Relaxed structures from a DFT study of gaseous WBr2; name: tungsten dibromide

They can include metastable forms and fragments. An ion may have rearranged or come apart. Learned potentials proposed many of the starting structures.

The neutral form of WBr2 (2 Br and 1 W atoms, quintet), relaxed in ωB97X-D3(BJ):
3
pbc="F F F"
W 0.163 -0.374 0.351
Br 2 1.084 -0.189
Br -2.164 -0.71 -0.162

The cation of WBr2 (2 Br and 1 W atoms, charge +1, quartet), relaxed in ωB97X-D3(BJ):
3
pbc="F F F"
W 0.131 -0.293 0.339
Br 1.943 1.045 -0.166
Br -2.074 -0.751 -0.173

The anion of WBr2 (2 Br and 1 W atoms, charge -1, sextet), relaxed in ωB97X-D3(BJ):
3
pbc="F F F"
W 0 0 -0.002
Br 2.384 0.904 0.048
Br -2.383 -0.904 -0.046
